Relaxed structures from a DFT study of these cases:
- an O vacancy near the interface of amorphous HfO2 on amorphous InGa3Zn2O8
- an O vacancy with added H near the interface of amorphous HfO2 on amorphous InGa3Zn2O8

They can include metastable forms and reference structures, such as a clean host or a free molecule. Learned potentials proposed many of the starting structures, and made any amorphous part.

A periodic cell (Ga30HHf40In10O159Zn20, charge +3), relaxed in r2SCAN:
260
Lattice="11 0 0 0 11 0 0 0 25.96" pbc="T T T"
Ga 0.886 4.891 0.226
O 0.615 1.409 0.47
Ga 1.859 9.349 0.571
O 4.429 10.94 0.657
O 4.576 5.711 0.751
O 0.639 7.997 0.804
O 3.505 8.444 0.923
Zn 4.859 1.849 0.964
In 9.68 2.434 1.04
O 10.294 5.832 0.996
O 7.703 9.954 1.343
O 1.873 5.587 1.691
O 7.256 5.845 1.723
Zn 7.299 0.83 1.771
Zn 7.161 7.949 1.785
In 9.798 9.859 1.863
O 1.025 10.36 1.925
O 3.219 1.965 2.091
Zn 5.775 4.56 2.076
Ga 4.581 9.765 2.116
Ga 1.427 1.327 2.172
O 6.253 2.606 2.163
Ga 0.509 6.814 2.319
O 9.143 7.818 2.328
Zn 2.732 3.843 2.361
In 3.498 6.81 2.445
O 9.349 0.888 2.495
O 0.852 3.159 2.572
O 8.922 3.664 2.55
Ga 8.961 5.529 2.559
O 5.339 8.085 2.818
O 5.814 0.053 3.05
O 4.188 4.786 3.316
O 1.69 7.883 3.258
O 3.36 10.177 3.444
O 10.629 5.784 3.603
Zn 4.105 1.028 3.662
Zn 7.574 2.859 3.657
Ga 1.502 9.721 3.71
O 1.166 0.76 4.044
Ga 0.38 4.155 4.073
O 10.31 9.678 4.057
O 8.19 6.052 4.282
In 10.073 0.832 4.531
In 9.099 7.94 4.484
Ga 6.749 10.633 4.555
O 3.672 6.943 4.68
Ga 5.543 7.838 4.682
O 7.15 8.87 4.744
O 8.014 0.97 5.009
O 10.329 2.97 5.054
O 6.651 3.574 5.139
O 1.839 4.699 5.144
Ga 3.669 5.068 5.102
O 3.671 2.058 5.168
Ga 7.3 5.197 5.606
O 1.694 9.473 5.599
O 5.897 6.366 5.729
Ga 2.799 8.065 5.852
In 1.954 1.2 5.962
O 5.847 0.22 6.058
Zn 5.099 2.831 6.143
O 4.579 8.703 6.296
O 9.821 7.835 6.436
O 10.796 0.338 6.597
Zn 0.009 9.335 6.582
Ga 7.432 1.089 6.835
O 4.077 4.47 6.842
Ga 10.454 3.253 6.861
Zn 1.637 5.205 7.088
Ga 4.706 10.332 7.185
O 1.18 2.663 7.253
O 10.736 4.992 7.334
O 8.087 5.214 7.305
O 2.078 7.174 7.271
O 3.047 0.139 7.441
Zn 5.6 7.255 7.387
Ga 9.542 6.397 7.527
O 6.287 2.32 7.617
O 9.08 2.262 7.643
O 8.255 10.71 7.85
Ga 9.889 0.524 8.269
O 7.127 7.706 8.429
In 7.665 3.607 8.678
O 0.287 9.818 8.684
O 5.701 10.438 8.738
Ga 4.242 4.6 8.757
O 4.489 6.586 8.831
Ga 2.104 10.354 8.834
Zn 1.864 2.461 8.973
Ga 2.737 7.257 9.016
Ga 7.357 9.435 8.961
O 2.359 5.26 9.151
O 9.988 6.962 9.248
Zn 5.417 1.467 9.276
O 3.812 2.805 9.309
O 3.397 9.119 9.257
O 6.004 4.617 9.622
O 1.928 0.72 10.048
Ga 10.66 8.582 10.006
O 9.829 0.969 10.109
O 7.112 2.032 10.106
In 6.216 6.684 10.189
O 1.443 7.685 10.298
O 8.83 9.327 10.276
O 0.755 3.2 10.404
O 8.785 4.184 10.492
Ga 4.583 9.835 10.598
Ga 9.38 5.921 10.652
O 6.157 8.838 10.746
Ga 1.513 4.83 10.751
O 4.756 0.623 10.961
Zn 0.434 0.245 11.144
Ga 8.204 0.919 11.072
In 3.3 2.015 11.345
O 8.004 6.846 11.372
Zn 6.994 3.492 11.515
O 10.982 5.646 11.572
In 10.167 2.913 11.726
O 2.974 4.122 11.731
O 4.827 6.689 11.797
Ga 7.766 8.818 11.789
O 0.26 9.348 11.793
Ga 1.899 8.308 12.027
O 3.541 9.255 12.148
O 7.515 10.712 12.247
O 8.262 2.229 12.513
Ga 4.272 5.132 12.497
O 10.773 1.055 12.722
O 5.761 4.066 12.795
O 2.074 6.681 12.927
O 2.572 1.095 13.028
Zn 5.415 7.949 13.114
O 0.516 3.697 13.307
O 7.27 8.281 13.478
Hf 0.295 5.687 13.638
Zn 10.399 9.95 13.585
Zn 3.186 10.363 13.75
O 10.298 7.794 13.968
Hf 7.202 0.735 14.072
Hf 1.076 1.88 14.154
O 5.447 1.947 14.445
O 4.084 5.336 14.385
Zn 8.399 7.069 14.441
O 1.941 8.807 14.375
O 9.462 5.322 14.466
O 8.8 10.602 14.67
Hf 3.044 7.116 14.81
Hf 5.481 3.946 14.904
H 10.568 7.865 14.916
O 4.795 8.119 14.92
O 0.435 0.007 15.131
O 1.393 5.864 15.307
O 5.993 10.646 15.313
O 8.028 2.054 15.403
O 10.52 2.383 15.399
O 2.447 2.421 15.547
O 7.057 4.854 15.646
O 3.189 10.709 15.675
Hf 9.062 3.83 15.771
Hf 9.635 0.757 16.099
Hf 4.552 1.134 16.134
O 7.842 7.617 16.276
Hf 1.459 9.624 16.295
Hf 6.15 8.891 16.448
O 10.871 7.933 16.642
O 4.789 3.299 16.662
O 2.612 7.676 16.741
O 0.146 4.207 16.978
Hf 1.95 3.093 17.335
Hf 0.933 6.261 17.27
O 5.407 7.184 17.461
O 10.355 10.352 17.472
O 5.915 1.129 17.623
O 8.68 4.492 17.553
Hf 7.019 5.834 17.598
O 7.624 9.81 17.707
Hf 9.181 8.483 17.773
O 9.345 1.831 17.868
O 3.397 1.751 18.016
O 2.233 10.016 18.038
O 2.359 4.939 18.119
O 5.073 9.626 18.069
O 0.821 1.926 18.508
Hf 3.724 8.077 18.517
Hf 5.292 2.806 18.739
Hf 10.163 3.644 18.839
O 6.097 4.646 18.819
O 8.264 6.919 18.759
O 10.82 5.764 18.933
O 1.689 7.5 19.072
Hf 10.131 0.481 19.216
Hf 6.476 10.938 19.239
Hf 2.774 0.412 19.46
O 10.194 8.436 19.537
O 6.96 2.072 19.77
O 3.898 6.492 19.811
O 4.703 0.918 20.057
O 8.873 4.493 20.14
Hf 1.81 5.644 20.075
O 8.443 10.752 20.074
O 3.334 9.432 20.177
O 0.81 10.841 20.209
O 0.771 3.908 20.333
O 4.351 3.489 20.444
O 9.871 2.099 20.487
Hf 9.497 6.449 20.46
Hf 0.958 8.804 20.593
O 6.213 9.755 20.98
O 2.411 1.682 21.13
Hf 7.717 3.206 21.254
Hf 4.719 5.339 21.325
O 0.437 6.794 21.332
O 8.14 7.681 21.338
Hf 0.578 2.294 21.579
O 6.687 4.913 21.791
Hf 8.167 9.622 21.823
O 2.669 5.568 21.871
Hf 4.436 9.054 21.93
Hf 4.282 2.027 22.018
O 10.351 9.474 21.954
O 5.352 7.184 22.108
O 2.318 8.449 22.196
O 9.158 5.624 22.407
O 6.289 2.155 22.488
O 4.242 10.981 22.543
O 4.295 3.977 22.944
Hf 7.299 6.654 22.935
O 8.745 2.819 22.968
O 0.525 3.482 23.171
Hf 1.664 6.8 23.173
O 0.48 0.945 23.27
O 7.31 8.67 23.511
O 8.726 10.762 23.498
Hf 10.702 10.165 23.782
Hf 9.678 4.402 23.921
O 0.346 8.221 24.02
O 3.211 1.752 24.064
O 4.322 8.937 24.061
Hf 7.159 2.171 24.394
O 5.862 5.913 24.469
O 3.16 6.356 24.452
O 6.116 0.301 24.635
O 0.343 5.809 24.553
Hf 3.964 10.885 24.584
Hf 1.307 2.196 24.719
O 8.578 6.442 24.687
Hf 4.188 4.461 24.849
O 1.955 10.348 25.006
O 8.102 3.857 25.146
Hf 7.534 9.962 25.171
O 5.485 2.985 25.404
Hf 4.714 7.446 25.367
Hf 10.205 7.373 25.454
O 9.635 9.417 25.549
O 10.72 3.521 25.562
O 2.375 3.828 25.587
Zn 7.261 5.448 25.824
O 8.224 1.21 25.887
O 6.396 8.331 25.942

A periodic cell (Ga30HHf40In10O159Zn20, charge +3), relaxed in r2SCAN:
260
Lattice="11 0 0 0 11 0 0 0 25.96" pbc="T T T"
Ga 0.882 4.815 0.239
O 0.643 1.3 0.36
Ga 1.852 9.31 0.555
O 4.562 5.698 0.724
O 4.323 10.964 0.664
O 0.637 7.954 0.787
O 3.507 8.429 0.915
Zn 4.795 1.866 1.001
O 10.287 5.791 0.978
In 9.741 2.417 1.085
O 7.696 9.947 1.335
Zn 7.289 0.835 1.729
O 1.865 5.481 1.713
O 7.217 5.847 1.714
Zn 7.121 7.948 1.797
In 9.794 9.826 1.839
O 1.04 10.327 1.918
Ga 1.417 1.274 2.107
Zn 5.76 4.551 2.112
Ga 4.533 9.748 2.101
O 3.173 2.003 2.168
O 6.243 2.593 2.156
Ga 0.536 6.754 2.294
O 9.097 7.784 2.309
O 0.611 3.022 2.362
O 9.341 0.854 2.479
Ga 8.927 5.569 2.532
In 3.491 6.753 2.463
O 8.915 3.691 2.56
Zn 2.668 3.814 2.71
O 5.266 8.052 2.859
O 5.789 0.031 3.007
O 1.724 7.844 3.186
O 4.275 4.892 3.382
O 3.355 10.142 3.467
Zn 7.589 2.823 3.638
O 10.61 5.777 3.581
Zn 4.076 0.984 3.681
Ga 1.513 9.658 3.719
Ga 0.198 4.046 3.878
O 1.179 0.742 4.036
O 10.329 9.637 4.006
O 8.185 6.054 4.276
In 10.096 0.792 4.504
In 9.099 7.935 4.475
Ga 6.766 10.626 4.489
O 1.929 4.247 4.575
Ga 5.49 7.859 4.706
O 7.136 8.863 4.703
O 3.497 6.895 4.88
O 8.034 0.96 4.954
O 10.262 2.946 5.024
O 6.648 3.539 5.109
Ga 3.494 5.043 5.158
O 3.718 1.931 5.252
Ga 7.235 5.183 5.535
O 1.659 9.384 5.604
O 5.898 6.409 5.723
O 5.906 0.206 6.018
In 1.931 1.203 5.972
Zn 5.099 2.864 6.124
Ga 2.794 8.067 6.083
O 4.606 8.696 6.356
O 9.76 7.899 6.458
O 10.819 0.32 6.571
Zn 0.022 9.332 6.656
Ga 7.466 1.097 6.778
Ga 10.488 3.373 6.788
O 4.096 4.48 6.836
Ga 4.762 10.374 7.15
O 1.111 2.635 7.266
O 10.522 5.13 7.269
O 7.924 5.212 7.282
O 3.067 0.061 7.433
Zn 5.69 7.244 7.402
O 6.31 2.315 7.58
O 9.118 2.314 7.576
Ga 9.118 6.621 7.603
O 2.063 7.493 7.683
O 8.312 10.761 7.836
Zn 0.985 5.926 8.043
Ga 9.936 0.632 8.217
O 7.399 7.649 8.282
In 7.707 3.597 8.629
Ga 4.259 4.659 8.719
O 0.396 9.841 8.701
O 5.767 10.413 8.695
Zn 1.891 2.543 8.938
O 4.568 6.637 8.866
Ga 7.45 9.422 8.896
Ga 2.207 10.341 8.893
Zn 5.454 1.539 9.199
O 10.209 6.906 9.191
O 3.809 2.899 9.27
O 2.376 5.482 9.447
Ga 2.882 7.411 9.417
O 6.041 4.597 9.623
O 3.482 9.194 9.572
O 2.004 0.771 10.023
O 7.196 2.021 10.05
Ga 10.727 8.646 10.002
O 9.918 1.019 10.073
In 6.298 6.634 10.202
O 8.936 9.28 10.166
O 8.894 4.15 10.419
O 0.959 3.211 10.506
Ga 9.553 5.864 10.612
O 1.398 7.842 10.615
O 6.402 8.822 10.559
Ga 4.856 9.93 10.68
O 4.899 0.763 10.889
Ga 8.28 0.914 11.015
Zn 0.549 0.281 11.127
Ga 1.696 4.814 11.053
O 8.137 6.788 11.235
In 3.331 2.002 11.319
Zn 7.068 3.465 11.458
In 10.239 2.926 11.676
O 0.019 5.507 11.672
Ga 7.936 8.696 11.712
O 3.208 4.051 11.84
O 4.939 6.723 11.811
O 0.017 9.505 11.87
O 7.831 10.623 12.253
O 4.426 9.489 12.419
O 8.282 2.184 12.48
Ga 4.489 5.141 12.514
Ga 1.227 8.126 12.511
O 10.775 1.104 12.684
O 6.02 4.15 12.84
O 2.558 0.991 12.95
O 2.134 6.448 12.937
Zn 5.539 8.107 13.143
Zn 9.908 10.401 13.236
O 0.66 3.543 13.289
O 7.463 8.13 13.411
O 10.648 7.494 13.58
Zn 3.393 10.351 13.701
Hf 0.403 5.454 13.767
Hf 7.162 0.779 14.055
Hf 1.155 1.735 14.188
O 2.059 8.738 14.152
O 5.416 1.933 14.395
O 4.211 5.284 14.404
Zn 8.198 6.76 14.516
H 10.706 7.861 14.482
O 9.535 5.273 14.552
O 8.711 10.615 14.733
Hf 3.151 7.025 14.779
Hf 5.612 3.926 14.908
O 4.891 8.008 14.981
O 0.422 10.982 15.15
O 5.986 10.647 15.305
O 7.985 2.094 15.365
O 10.538 2.351 15.366
O 1.535 5.775 15.384
O 2.497 2.41 15.546
O 7.138 4.973 15.624
O 3.178 10.692 15.614
Hf 9.105 3.79 15.857
Hf 9.645 0.741 16.106
Hf 4.544 1.139 16.132
Hf 1.497 9.603 16.237
O 7.832 7.614 16.279
Hf 6.138 8.892 16.48
O 10.879 7.928 16.566
O 4.921 3.286 16.651
O 2.638 7.718 16.672
O 0.079 4.197 16.959
Hf 1.897 3.09 17.316
Hf 0.929 6.298 17.278
O 5.41 7.181 17.526
O 10.29 10.339 17.474
O 5.897 1.1 17.618
O 8.617 4.443 17.614
Hf 7.008 5.831 17.652
Hf 9.183 8.472 17.741
O 7.599 9.776 17.746
O 9.34 1.84 17.832
O 3.392 1.79 17.994
O 2.145 10.078 17.979
O 2.332 4.912 18.105
O 5.018 9.63 18.056
O 0.81 1.901 18.49
Hf 3.716 8.049 18.514
Hf 5.29 2.795 18.748
O 8.27 6.914 18.76
Hf 10.139 3.644 18.875
O 6.071 4.653 18.875
O 10.804 5.752 18.918
O 1.678 7.483 19.012
Hf 10.107 0.463 19.211
Hf 6.457 10.925 19.254
Hf 2.748 0.428 19.434
O 10.2 8.431 19.508
O 6.949 2.055 19.763
O 3.861 6.474 19.812
O 4.681 0.901 20.034
Hf 1.798 5.626 20.068
O 3.274 9.425 20.141
O 8.429 10.755 20.089
O 8.865 4.494 20.175
O 0.785 10.844 20.2
O 0.766 3.888 20.31
O 4.341 3.464 20.449
O 9.851 2.096 20.459
Hf 9.493 6.452 20.472
Hf 0.95 8.803 20.587
O 6.196 9.737 20.969
O 2.402 1.673 21.102
Hf 7.688 3.19 21.269
Hf 4.709 5.313 21.331
O 0.438 6.785 21.3
O 8.13 7.677 21.33
Hf 0.56 2.26 21.559
O 6.676 4.894 21.808
Hf 8.161 9.612 21.83
O 2.648 5.532 21.865
Hf 4.408 9.03 21.918
O 10.353 9.456 21.941
Hf 4.262 2.007 22.03
O 5.341 7.17 22.077
O 2.308 8.418 22.178
O 9.157 5.638 22.417
O 6.272 2.125 22.487
O 4.232 10.956 22.525
O 4.291 3.962 22.948
Hf 7.286 6.645 22.939
O 8.727 2.799 22.96
O 0.487 3.463 23.124
O 0.485 0.909 23.219
Hf 1.647 6.764 23.174
O 7.295 8.659 23.508
O 8.737 10.733 23.502
Hf 10.72 10.135 23.787
Hf 9.658 4.384 23.918
O 3.195 1.708 24.024
O 0.313 8.173 23.988
O 4.329 8.915 24.034
Hf 7.134 2.162 24.413
O 5.849 5.919 24.449
O 3.145 6.355 24.439
O 0.334 5.767 24.551
Hf 3.943 10.854 24.576
O 6.097 0.274 24.66
Hf 1.291 2.181 24.669
O 8.552 6.439 24.692
Hf 4.172 4.454 24.863
O 1.942 10.247 24.948
O 8.054 3.868 25.109
Hf 7.534 9.947 25.171
O 5.448 2.958 25.41
Hf 10.198 7.332 25.448
Hf 4.7 7.433 25.365
O 10.697 3.472 25.53
O 2.351 3.804 25.503
O 9.642 9.391 25.551
Zn 7.226 5.444 25.822
O 8.228 1.217 25.88
O 6.369 8.336 25.953

A periodic cell (Ga30HHf40In10O159Zn20, charge +3), relaxed in HSE06:
260
Lattice="11 0 0 0 11 0 0 0 25.96" pbc="T T T"
Ga 0.88 4.902 0.212
O 0.615 1.423 0.483
Ga 1.852 9.353 0.581
O 4.438 10.943 0.657
O 4.571 5.723 0.751
O 0.629 8.007 0.804
O 3.499 8.451 0.922
Zn 4.854 1.857 0.967
In 9.689 2.429 1.046
O 10.29 5.848 0.987
O 7.717 9.96 1.328
O 1.868 5.591 1.674
O 7.256 5.842 1.725
Zn 7.304 0.83 1.761
Zn 7.157 7.951 1.783
In 9.789 9.858 1.874
O 1.01 10.363 1.931
O 3.212 1.964 2.092
Zn 5.77 4.566 2.086
Ga 4.575 9.771 2.115
Ga 1.424 1.328 2.184
O 6.254 2.607 2.167
Ga 0.511 6.812 2.308
O 9.131 7.825 2.34
Zn 2.72 3.845 2.35
In 3.491 6.813 2.436
O 9.351 0.888 2.501
O 8.931 3.67 2.535
O 0.859 3.153 2.594
Ga 8.964 5.535 2.558
O 5.322 8.09 2.818
O 5.813 0.049 3.047
O 1.699 7.882 3.232
O 4.167 4.794 3.312
O 3.35 10.187 3.431
O 10.637 5.778 3.585
Zn 4.101 1.032 3.658
Zn 7.586 2.867 3.651
Ga 1.503 9.716 3.703
O 1.158 0.753 4.057
Ga 0.366 4.151 4.076
O 10.29 9.676 4.054
O 8.213 6.048 4.29
In 10.068 0.819 4.535
In 9.078 7.947 4.486
Ga 6.745 10.637 4.551
O 3.665 6.94 4.678
Ga 5.532 7.845 4.676
O 7.139 8.875 4.726
O 8.013 0.96 5.015
O 10.323 2.96 5.053
O 6.655 3.59 5.125
Ga 3.643 5.071 5.094
O 3.676 2.044 5.18
O 1.824 4.691 5.153
Ga 7.298 5.207 5.604
O 1.673 9.442 5.579
O 5.91 6.387 5.719
Ga 2.795 8.063 5.845
In 1.954 1.213 5.955
O 5.843 0.215 6.051
Zn 5.108 2.846 6.135
O 4.568 8.706 6.283
O 9.807 7.822 6.428
O 10.767 0.326 6.598
Zn 10.995 9.329 6.575
Ga 7.42 1.081 6.832
O 4.089 4.484 6.826
Ga 10.442 3.239 6.856
Zn 1.608 5.225 7.084
Ga 4.695 10.335 7.171
O 1.156 2.631 7.251
O 10.718 4.978 7.325
O 8.079 5.208 7.304
O 2.08 7.174 7.264
O 3.022 0.113 7.415
Zn 5.575 7.248 7.381
Ga 9.533 6.386 7.52
O 6.289 2.317 7.613
O 9.069 2.264 7.649
O 8.233 10.712 7.854
Ga 9.864 0.525 8.261
O 7.09 7.712 8.432
In 7.65 3.606 8.68
Ga 4.232 4.598 8.746
O 0.284 9.808 8.683
O 5.683 10.438 8.72
O 4.47 6.584 8.836
Ga 2.095 10.354 8.827
Zn 1.853 2.466 8.969
Ga 2.725 7.256 9.007
Ga 7.331 9.435 8.954
O 2.348 5.252 9.142
O 9.971 6.951 9.242
Zn 5.413 1.462 9.278
O 3.8 2.808 9.305
O 3.377 9.118 9.263
O 5.995 4.63 9.595
O 1.913 0.72 10.037
Ga 10.642 8.574 9.987
O 9.81 0.955 10.1
O 7.099 2.044 10.116
In 6.2 6.689 10.178
O 1.426 7.667 10.28
O 8.813 9.315 10.258
O 0.745 3.2 10.406
O 8.784 4.178 10.491
Ga 9.371 5.914 10.65
Ga 4.555 9.826 10.611
Ga 1.507 4.824 10.744
O 6.139 8.845 10.743
O 4.729 0.616 10.947
Zn 0.411 0.233 11.124
Ga 8.197 0.934 11.073
In 3.284 2.006 11.33
O 7.986 6.842 11.338
Zn 7.015 3.503 11.529
O 10.977 5.643 11.57
In 10.178 2.913 11.734
O 2.974 4.121 11.716
O 4.852 6.672 11.817
Ga 7.755 8.822 11.764
O 0.247 9.333 11.777
Ga 1.884 8.297 11.991
O 3.484 9.269 12.128
O 7.52 10.72 12.243
O 8.286 2.234 12.506
Ga 4.273 5.115 12.496
O 10.798 1.059 12.715
O 5.758 4.051 12.802
O 2.065 6.697 12.931
O 2.589 1.121 13.033
Zn 5.497 7.855 13.163
O 0.518 3.7 13.3
O 7.328 8.274 13.461
Hf 0.304 5.688 13.638
Zn 10.418 9.952 13.59
Zn 3.17 10.366 13.74
O 10.332 7.793 13.992
Hf 7.213 0.72 14.082
Hf 1.085 1.888 14.154
O 4.088 5.333 14.378
O 1.95 8.809 14.408
O 5.468 1.938 14.46
O 9.475 5.318 14.47
Zn 8.446 7.091 14.466
O 8.818 10.604 14.672
Hf 3.045 7.12 14.811
Hf 5.48 3.936 14.908
H 10.615 7.863 14.933
O 4.812 8.098 14.926
O 0.448 0.015 15.139
O 1.4 5.871 15.308
O 6.01 10.637 15.324
O 8.047 2.043 15.399
O 10.527 2.393 15.395
O 2.443 2.427 15.554
O 7.059 4.833 15.654
O 3.199 10.716 15.672
Hf 9.065 3.828 15.772
Hf 9.652 0.763 16.097
Hf 4.566 1.129 16.144
O 7.849 7.614 16.288
Hf 1.481 9.629 16.299
Hf 6.154 8.887 16.473
O 4.79 3.28 16.66
O 2.625 7.667 16.748
O 10.882 7.934 16.655
O 0.164 4.209 16.989
Hf 1.959 3.093 17.341
Hf 0.945 6.26 17.275
O 8.704 4.503 17.548
O 5.424 7.183 17.48
O 10.348 10.354 17.475
O 5.921 1.121 17.636
Hf 7.035 5.828 17.602
O 7.621 9.791 17.727
Hf 9.19 8.482 17.785
O 9.361 1.836 17.863
O 3.404 1.75 18.024
O 2.257 10.007 18.044
O 2.363 4.939 18.126
O 5.076 9.621 18.08
O 0.827 1.925 18.506
Hf 3.729 8.072 18.529
Hf 5.298 2.796 18.746
Hf 10.178 3.646 18.842
O 6.117 4.621 18.794
O 8.279 6.914 18.764
O 10.838 5.761 18.945
O 1.697 7.498 19.077
Hf 10.142 0.49 19.215
Hf 6.483 10.935 19.251
Hf 2.784 0.405 19.465
O 10.201 8.428 19.545
O 6.961 2.066 19.784
O 3.894 6.481 19.822
O 4.707 0.918 20.063
O 8.884 4.489 20.141
Hf 1.813 5.645 20.078
O 8.454 10.75 20.074
O 3.347 9.429 20.184
O 0.82 10.835 20.2
O 0.782 3.904 20.337
O 9.895 2.097 20.484
O 4.376 3.494 20.456
Hf 9.502 6.447 20.462
Hf 0.959 8.802 20.598
O 6.226 9.761 20.989
O 2.419 1.68 21.131
Hf 7.705 3.223 21.257
Hf 4.708 5.344 21.349
O 0.443 6.797 21.336
O 8.152 7.683 21.346
Hf 0.588 2.295 21.583
O 6.681 4.928 21.791
Hf 8.181 9.623 21.823
O 2.662 5.567 21.88
Hf 4.445 9.063 21.936
Hf 4.286 2.029 22.021
O 10.363 9.481 21.957
O 5.352 7.192 22.108
O 2.325 8.449 22.192
O 9.15 5.622 22.406
O 6.288 2.173 22.498
O 4.249 10.987 22.552
Hf 7.299 6.662 22.933
O 8.737 2.827 22.961
O 4.288 3.977 22.952
O 0.519 3.476 23.178
Hf 1.668 6.81 23.173
O 0.485 0.949 23.279
O 7.312 8.678 23.505
O 8.737 10.754 23.5
Hf 10.71 10.168 23.786
Hf 9.678 4.402 23.915
O 0.356 8.228 24.023
O 3.205 1.749 24.073
O 4.322 8.945 24.062
Hf 7.153 2.188 24.4
O 0.341 5.816 24.546
O 5.856 5.925 24.471
O 3.163 6.364 24.453
O 6.126 0.311 24.643
Hf 3.966 10.89 24.59
Hf 1.306 2.204 24.727
O 8.58 6.459 24.679
Hf 4.185 4.476 24.852
O 1.961 10.354 25.023
O 8.093 3.877 25.122
Hf 7.54 9.964 25.163
O 5.477 3 25.411
Hf 10.209 7.379 25.448
Hf 4.712 7.456 25.37
O 9.64 9.418 25.545
O 10.714 3.528 25.568
O 2.371 3.837 25.583
Zn 7.269 5.467 25.819
O 8.23 1.24 25.891
O 6.395 8.337 25.941
